Crystal record: Cu2Ga2STe3 (Pc)

Cu2Ga2STe3 was derived from Cu2Ga2STe3 (C2; itself a constructed crystal) by rearranging the S and Te atoms into a pattern of space group P1.

VASP relaxed the cell in HSE06, with PBE PAW potentials (S, Cu, Ga_d, Te_GW), a 500 eV cutoff, Gaussian smearing of 0.02 eV, 25% exact exchange screened at 0.2 1/Å, and energies, forces and stresses corrected to twice the k-points along each axis by r2SCAN's change. A copy was also relaxed with r2SCAN (VASP).

Computing times, on virtual CPUs of a shared Intel Xeon server
Method | k-points | One run
HSE06 (VASP) | 2×2×2 | 8.5 min on 16 CPUs
r2SCAN (VASP) | 4×4×3 | 5.1 min on 16 CPUs
M08-SO (VASP) | 2×2×2 | 5.3 min on 16 CPUs
One run is the wall time to compute the 16-atom cell from scratch, at fixed geometry with those k-points, plus any analysis of its bands, orbitals and charges, which differs between methods. Semilocal runs correct the energies, forces and stresses of HSE06 (VASP) for a coarse k-mesh, and a single run's time leaves them out.

Spin-orbit coupling is left out of the properties listed below, though the crystal holds Te. The formation energy's elemental references include the S8 molecule. The HSE06 k-mesh is coarse, which can put its gap about 0.05 eV off.

The crystal is monoclinic (Pc). Its primitive cell in POSCAR format:
Cu2Ga2STe3
1.0
6.4651 -2.9159 -0.0388
3.8918 2.9727 5.258
-2.6266 -5.8939 5.2764
S Te Cu Ga
2 6 4 4
Direct
0.6298 0.3688 0.1234
0.1298 0.3688 0.9
0.1515 0.8529 0.6502
0.6366 0.3624 0.637
0.1343 0.8651 0.1272
0.6343 0.8651 0.8962
0.1366 0.3624 0.3865
0.6515 0.8529 0.3732
0.7498 0.4701 0.3584
0.2496 0.0314 0.8886
0.2498 0.4701 0.665
0.7496 0.0314 0.1348
0.7748 0.4773 0.9015
0.2673 0.9783 0.387
0.2748 0.4773 0.122
0.7673 0.9783 0.6364

Property | Method and value
Band gap (eV) | HSE06 gives 1.03, r2SCAN gives 0.37
Formation energy (eV/atom) | HSE06 gives −0.464, r2SCAN gives −0.403
Volume per atom (Å³) | HSE06 gives 25.16, r2SCAN gives 24.94

In HSE06 the gap is direct in this ordered cell; the valence edge is mainly Te p and Cu d. M08-SO typically makes a semiconductor's gap 1.7 eV too wide. The hybrid M08-SO in the program VASP disagrees on the band gap, giving 3.05 eV. Local-orbital LDA in the program GPAW disagrees on the band gap, giving 0.00 eV.

At 0 K, the machine-learned potential MACE-MPA-0 finds no imaginary vibration at the zone centre. In HSE06 another ordering, of space group P1, lies 9 meV/atom lower.